Relaxed surfaces of MgBa3Ru2O9 (P63/mmc)

Miller indices refer to the conventional cell with roughly a = 5.8 Å, c = 14.1 Å. A slab's termination, or an adsorbate's site, needn't be the most stable one. Unless it was free, the lattice is the bulk crystal's, which may come from another functional.

A (11-26) slab (36 Ba, 12 Mg, 108 O and 24 Ru atoms), relaxed in r2SCAN:
180
Lattice="10 0 0 0 22.3761 0 0 0 28.5949" pbc="T T F"
O 2.238 21.541 7.28
O 9.403 16.261 8.341
Ru 1.603 21.625 8.835
O 9.501 8.534 8.946
O 2.566 1.193 9.009
O 2.423 12.346 9.043
Mg 9.814 18.163 9.032
O 0.913 19.795 9.004
O 5.618 19.825 9.008
Ru 8.334 15.028 9.084
O 6.625 15.13 9.521
O 0.113 0.065 9.655
O 6.899 7.354 9.764
Ba 0.12 11.059 9.795
Ba 1.788 14.733 9.813
Ba 5.075 0.067 9.851
Ba 3.609 3.563 9.872
O 4.94 11.292 9.858
O 9.153 13.683 9.928
O 8.172 18.608 9.867
Ba 3.327 18.859 9.978
Ba 1.742 7.69 10.05
Ru 8.458 8.028 10.368
O 2.603 10.138 10.549
Ru 3.405 11.924 10.5
Ru 6.558 19.326 10.489
O 2.542 21.395 10.478
O 5.816 2.542 10.587
O 9.345 6.278 10.612
O 4.144 13.838 10.638
O 0.846 17.45 10.583
Ru 1.659 0.955 10.697
O 0.832 2.672 10.682
O 4.192 6.265 10.674
O 7.707 9.915 10.672
O 5.69 17.621 10.743
Mg 5.061 15.661 10.784
O 7.343 21.209 10.792
Mg 0.158 4.518 10.949
Ba 5.161 8.972 11.325
O 3.238 16.421 11.388
Ba 8.279 1.459 11.528
O 1.856 5.218 11.474
Ba 6.576 12.623 11.459
O 1.674 12.688 11.507
O 3.203 1.581 11.638
Ba 6.71 5.356 11.622
O 9.942 8.968 11.612
O 5.086 20.217 11.639
Ba 9.87 20.266 11.568
Ba 8.251 16.735 11.884
Ru 3.43 5.87 12.34
O 0.796 15.33 12.335
Ru 1.642 17.044 12.263
O 0.822 0.389 12.383
O 7.652 7.94 12.352
O 4.085 11.644 12.358
O 9.094 11.583 12.392
Mg 5.06 2.241 12.471
O 9.055 4.038 12.456
O 4.218 4.153 12.486
O 2.646 7.733 12.53
Ru 8.365 9.799 12.542
Mg 0.049 13.368 12.504
O 5.887 15.294 12.538
O 2.403 18.924 12.524
O 7.382 19.178 12.46
O 5.823 0.357 12.551
Ru 6.638 21.025 12.653
Ba 1.74 10.444 13.203
O 6.692 10.443 13.283
Ba 3.31 14.091 13.318
O 8.278 14.216 13.338
O 0.184 17.926 13.339
O 4.89 6.73 13.404
Ba 0.006 6.791 13.417
Ba 4.997 17.977 13.419
Ba 3.313 21.686 13.374
O 8.267 21.681 13.416
O 6.732 2.981 13.452
Ba 1.707 3.015 13.557
O 2.411 16.894 14.107
Ru 8.337 3.619 14.189
O 2.599 5.728 14.21
Mg 4.988 11.173 14.245
O 5.868 13.096 14.247
Ru 6.676 14.801 14.193
O 4.128 1.824 14.345
O 9.163 1.925 14.272
O 4.163 9.297 14.327
O 9.128 9.398 14.253
O 0.831 13.037 14.286
O 5.831 20.56 14.312
Mg 9.988 0.049 14.35
O 7.599 5.493 14.388
Ru 3.337 7.603 14.41
Ru 1.676 18.795 14.403
O 0.868 20.501 14.35
O 7.412 16.703 14.488
Ba 6.707 8.208 15.042
O 1.732 8.24 15.147
Ba 5.006 4.431 15.181
O 9.89 4.492 15.194
O 3.267 11.916 15.181
Ba 8.313 11.912 15.225
Ba 9.998 15.62 15.179
O 1.692 0.778 15.314
O 5.184 15.671 15.257
O 3.278 19.381 15.257
Ba 8.31 19.506 15.279
Ba 6.739 0.777 15.396
Ru 1.639 12.573 15.945
O 0.823 10.865 16.047
Ru 3.365 1.422 16.055
O 7.646 3.489 16.069
O 9.218 7.069 16.112
O 4.055 7.184 16.142
Mg 0.06 8.98 16.127
O 2.382 14.419 16.138
O 7.404 14.673 16.071
O 0.888 18.302 16.058
Mg 5.048 20.227 16.096
O 2.652 3.282 16.246
O 5.823 10.833 16.215
O 4.094 22.015 16.205
O 9.085 21.954 16.239
Ru 8.431 5.351 16.259
Ru 6.643 16.553 16.333
O 5.798 18.267 16.26
Ba 3.252 16.861 16.712
O 4.942 2.253 16.985
Ba 1.71 5.867 16.977
O 8.204 9.641 16.96
Ba 4.87 13.331 17.03
O 0.086 13.38 16.96
O 6.856 6.004 17.125
Ba 3.279 9.763 17.071
O 6.676 20.91 17.089
Ba 1.576 20.975 17.136
O 8.239 17.176 17.207
Ba 0.161 2.25 17.274
Mg 5.158 6.703 17.65
O 2.345 12.389 17.806
Mg 0.062 17.937 17.812
O 2.707 1.307 17.926
O 9.192 4.956 17.924
O 5.833 8.55 17.916
Ru 6.659 10.267 17.901
O 0.691 15.977 17.854
O 7.603 1.083 18.049
O 4.345 4.944 17.986
O 0.817 8.679 18.011
O 5.848 16.146 18.013
O 9.144 19.759 17.959
O 7.542 12.203 18.12
Ru 1.559 14.272 18.109
Ru 8.405 21.674 18.097
Ru 3.458 3.193 18.23
Ba 6.741 3.532 18.548
Ba 8.328 14.738 18.619
O 4.154 19.91 18.648
Ba 8.609 7.659 18.727
Ba 0.076 11.155 18.747
O 3.173 14.989 18.73
O 9.94 22.305 18.739
Ba 5.12 0.162 18.802
O 1.899 3.867 18.834
Ba 6.791 18.863 18.783
O 5.112 11.157 18.943
O 1.626 18.47 19.077
Ru 3.336 18.572 19.507
O 7.567 10.028 19.589
O 0.62 13.773 19.59
O 5.915 13.803 19.594
Mg 4.815 15.435 19.565
O 7.422 21.251 19.554
O 4.502 2.686 19.651
Ru 6.603 11.973 19.763
O 4.406 17.341 20.252
O 7.237 12.055 21.318

A (21-30) slab (36 Ba, 12 Mg, 108 O and 24 Ru atoms, net moment 0.8 μB), relaxed in r2SCAN with the first 74 atoms held:
180
Lattice="14.1664 0 0 0 15.2753 0 0 0 28.7168" pbc="T T F"
O 1.18 12.597 12.144
O 5.904 12.597 12.144
O 1.18 4.893 12.201
O 5.904 4.893 12.201
O 10.625 3.165 12.344
Mg 0 10.911 12.469
Ba 3.542 10.911 12.469
Mg 7.083 10.911 12.469
Ba 10.625 10.911 12.469
O 3.542 3.381 12.593
O 8.263 1.653 12.736
O 12.987 1.653 12.736
O 8.263 9.225 12.793
O 12.987 9.225 12.793
Ba 1.282 7.638 13.098
Ba 5.801 7.638 13.098
Ru 9.259 7.638 13.098
Ru 11.991 7.638 13.098
O 1.18 15.242 13.06
O 5.904 15.242 13.06
O 3.542 13.693 13.257
O 3.542 5.839 13.445
O 10.625 6.163 13.382
O 10.625 13.585 13.569
Ru 2.176 4.364 13.728
Ru 4.908 4.364 13.728
Ba 8.365 4.364 13.728
Ba 12.885 4.364 13.728
O 8.263 12.035 13.766
O 12.987 12.035 13.766
O 1.18 2.777 14.034
O 5.904 2.777 14.034
O 1.18 10.349 14.091
O 5.904 10.349 14.091
O 10.625 8.621 14.234
Mg 0 1.091 14.358
Ba 3.542 1.091 14.358
Mg 7.083 1.091 14.358
Ba 10.625 1.091 14.358
O 3.542 8.837 14.483
O 8.263 7.109 14.626
O 12.987 7.109 14.626
O 8.263 14.68 14.683
O 12.987 14.68 14.683
O 1.18 5.423 14.95
O 5.904 5.423 14.95
Ba 1.282 13.093 14.988
Ba 5.801 13.093 14.988
Ru 9.259 13.093 14.988
Ru 11.991 13.093 14.988
O 3.542 3.873 15.147
O 3.542 11.294 15.334
O 10.625 11.619 15.272
O 10.625 3.765 15.459
Ru 2.176 9.82 15.618
Ru 4.908 9.82 15.618
Ba 8.365 9.82 15.618
Ba 12.885 9.82 15.618
O 8.263 2.215 15.656
O 12.987 2.215 15.656
O 1.18 8.233 15.924
O 5.904 8.233 15.924
O 1.18 0.529 15.981
O 5.904 0.529 15.981
O 10.625 14.076 16.123
Mg 0 6.547 16.248
Ba 3.542 6.547 16.248
Mg 7.083 6.547 16.248
Ba 10.625 6.547 16.248
O 3.542 14.292 16.373
O 8.263 12.564 16.516
O 12.987 12.564 16.516
O 8.263 4.861 16.573
O 12.987 4.861 16.573
O 10.628 12.556 7.943
O 8.196 10.983 8.251
O 13.055 10.974 8.251
O 1.113 9.217 8.578
O 5.975 9.215 8.578
O 3.543 7.635 8.898
O 8.262 13.639 8.926
O 13.001 13.63 8.923
Ba 10.636 15.181 8.87
Mg 7.211 15.124 9.125
Mg 14.048 15.121 9.117
Ru 9.289 12.019 9.257
Ru 11.966 12.015 9.257
Ba 1.205 11.776 9.386
Ba 5.882 11.776 9.387
O 10.625 10.557 9.645
O 3.545 10.096 9.72
O 10.627 2.729 9.816
O 8.172 1.229 9.886
O 13.086 1.223 9.871
Ru 2.179 8.612 9.911
Ru 4.909 8.611 9.91
Ba 8.255 8.925 9.955
Ba 13 8.922 9.956
O 1.125 6.975 10.229
O 5.961 6.972 10.228
O 1.259 14.732 10.28
O 5.829 14.736 10.282
O 10.629 13.102 10.48
Ba 3.541 5.679 10.69
O 3.542 13.135 10.733
O 8.19 3.876 10.849
O 13.075 3.881 10.837
Ba 10.636 5.279 10.789
Mg 14.156 5.513 10.848
Mg 7.098 5.512 10.851
O 8.248 11.515 10.87
O 13.004 11.511 10.87
Ru 9.257 2.233 11.162
Ru 12.001 2.231 11.16
O 1.164 9.725 11.202
O 5.923 9.724 11.202
O 10.617 0.732 11.406
Ba 1.153 2.092 11.4
Ba 5.919 2.086 11.41
O 3.544 8.083 11.44
O 3.543 0.403 11.602
O 10.625 8.112 11.653
O 8.347 6.599 11.791
O 12.907 6.601 11.792
Ru 2.216 14.17 11.829
Ru 4.867 14.169 11.829
Ba 8.437 14.115 11.917
Ba 12.816 14.117 11.915
Ru 9.295 3.287 16.911
Ru 11.953 3.29 16.912
O 1.26 10.878 16.897
O 5.824 10.874 16.903
Ba 1.233 3.295 16.958
Ba 5.835 3.297 16.957
O 3.542 9.355 17.049
O 10.621 1.757 17.149
O 3.539 1.419 17.292
O 10.627 9.384 17.261
Ba 8.225 0.26 17.48
Ba 13.02 0.257 17.478
O 12.997 7.747 17.471
O 8.262 7.755 17.456
Ru 2.154 15.238 17.57
Ru 4.927 15.242 17.574
O 1.171 6.012 17.832
O 5.993 6.025 17.906
Mg 0.006 11.943 17.873
Mg 7.076 11.95 17.872
Ba 3.539 12.198 17.947
O 1.122 13.581 17.863
O 5.958 13.584 17.863
O 10.622 4.335 18.02
Ba 10.625 11.758 18.07
O 3.537 4.446 18.222
O 8.251 2.8 18.342
O 12.987 2.786 18.34
O 8.193 10.472 18.489
O 13.054 10.465 18.488
O 1.177 1.01 18.697
O 5.903 1.013 18.699
Ba 1.134 8.523 18.777
Ba 5.956 8.547 18.759
Ru 9.26 8.809 18.784
Ru 11.991 8.802 18.788
O 10.619 7.339 18.949
O 3.539 14.74 18.917
O 3.618 6.87 19.04
Ba 8.335 5.515 19.299
Ba 13.006 5.48 19.348
Ru 2.169 5.418 19.44
Ru 4.94 5.47 19.507
O 1.217 3.884 19.633
O 5.749 3.876 19.582
O 10.623 9.771 19.814
Ba 3.483 2.284 19.885
O 8.194 8.159 20.096
O 13.041 8.163 20.11
O 1.175 6.526 20.456
O 5.92 6.501 20.548
O 3.542 4.903 20.746
